Relaxed surfaces of AsAg8 (I4/mmm)

Miller indices refer to the conventional cell with roughly a = 8.8 Å, c = 4.1 Å. A slab's termination, or an adsorbate's site, needn't be the most stable one. Unless it was free, the lattice is the bulk crystal's, which may come from another functional.

A (301) slab with CO2H added as an adsorbate (32 Ag, 4 As, 1 C, 1 H and 2 O atoms), relaxed in RPBE with the first 18 atoms held:
40
Lattice="8.9397 0 0 4.4698 7.7575 0 0 0 21.7169" pbc="T T F"
Ag 2.97 1.729 5.927
Ag 5.97 1.729 5.927
Ag 8.94 1.699 5.937
Ag 7.449 4.306 5.948
Ag 10.43 4.306 5.948
Ag 5.965 6.903 5.925
Ag 11.915 6.903 5.925
Ag 8.94 6.89 5.967
As 4.47 4.163 6.078
Ag 8.94 5.193 8.333
Ag 2.967 0.004 8.354
Ag 5.973 0.004 8.354
Ag 1.488 2.565 8.375
Ag 4.47 2.586 8.449
Ag 7.451 2.565 8.375
Ag 3.002 5.162 8.397
Ag 5.938 5.162 8.397
As 4.47 7.668 8.662
As 8.933 3.622 10.573
Ag 1.519 0.861 10.826
Ag 4.469 0.854 10.767
Ag 7.418 0.857 10.824
Ag 7.447 6.018 10.761
Ag 10.43 6.017 10.764
Ag 2.957 3.427 10.873
Ag 5.98 3.429 10.869
Ag 4.467 6.018 10.912
Ag 8.94 1.698 13.205
Ag 4.47 4.28 13.234
Ag 2.988 1.671 13.267
Ag 5.957 1.679 13.256
Ag 7.455 4.291 13.319
Ag 10.424 4.296 13.322
Ag 6.012 6.871 13.257
Ag 11.867 6.873 13.262
As 8.936 6.661 13.913
C 8.874 6.923 15.948
O 4.003 0.171 16.501
O 9.35 5.831 16.625
H 9.284 6.052 17.58

A (301) slab with CO2H added as an adsorbate (32 Ag, 4 As, 1 C, 1 H and 2 O atoms), relaxed in RPBE with the first 18 atoms held:
40
Lattice="8.9397 0 0 4.4698 7.7575 0 0 0 21.7169" pbc="T T F"
Ag 2.97 1.729 5.927
Ag 5.97 1.729 5.927
Ag 8.94 1.699 5.937
Ag 7.449 4.306 5.948
Ag 10.43 4.306 5.948
Ag 5.965 6.903 5.925
Ag 11.915 6.903 5.925
Ag 8.94 6.89 5.967
As 4.47 4.163 6.078
Ag 8.94 5.193 8.333
Ag 2.967 0.004 8.354
Ag 5.973 0.004 8.354
Ag 1.488 2.565 8.375
Ag 4.47 2.586 8.449
Ag 7.451 2.565 8.375
Ag 3.002 5.162 8.397
Ag 5.938 5.162 8.397
As 4.47 7.668 8.662
Ag 4.467 0.859 10.734
Ag 10.408 6.019 10.745
Ag 1.49 0.891 10.807
Ag 7.442 0.9 10.792
Ag 2.965 3.447 10.832
Ag 7.457 6.038 10.81
Ag 5.911 3.467 10.869
Ag 4.458 6.005 10.918
As 8.621 3.516 11.226
As 9.179 7.092 13.07
Ag 3.031 1.68 13.221
Ag 6.011 1.691 13.247
Ag 10.478 4.3 13.214
Ag 9.018 1.668 13.268
Ag 4.472 4.326 13.315
Ag 5.976 6.926 13.252
Ag 11.947 6.896 13.274
Ag 7.489 4.269 13.504
O 4.796 4.067 15.617
O 7.016 4.647 15.657
C 5.884 4.38 16.178
H 5.86 4.438 17.29

A (301) slab (32 Ag and 4 As atoms), relaxed in RPBE with the first 18 atoms held:
36
Lattice="8.9397 0 0 4.4698 7.7575 0 0 0 21.7169" pbc="T T F"
Ag 2.97 1.729 5.927
Ag 5.97 1.729 5.927
Ag 8.94 1.699 5.937
Ag 7.449 4.306 5.948
Ag 10.43 4.306 5.948
Ag 5.965 6.903 5.925
Ag 11.915 6.903 5.925
Ag 8.94 6.89 5.967
As 4.47 4.163 6.078
Ag 8.94 5.193 8.333
Ag 2.967 0.004 8.354
Ag 5.973 0.004 8.354
Ag 1.488 2.565 8.375
Ag 4.47 2.586 8.449
Ag 7.451 2.565 8.375
Ag 3.002 5.162 8.397
Ag 5.938 5.162 8.397
As 4.47 7.668 8.662
As 8.935 3.563 10.535
Ag 1.493 0.896 10.832
Ag 4.466 0.882 10.754
Ag 7.44 0.897 10.832
Ag 2.963 3.452 10.844
Ag 5.97 3.452 10.846
Ag 7.464 6.06 10.809
Ag 10.401 6.06 10.807
Ag 4.463 6.018 10.878
As 8.937 7.054 13.122
Ag 4.468 4.317 13.241
Ag 2.965 1.728 13.28
Ag 5.964 1.727 13.283
Ag 8.934 1.746 13.269
Ag 7.437 4.296 13.255
Ag 10.433 4.296 13.252
Ag 5.959 6.907 13.26
Ag 11.908 6.904 13.258
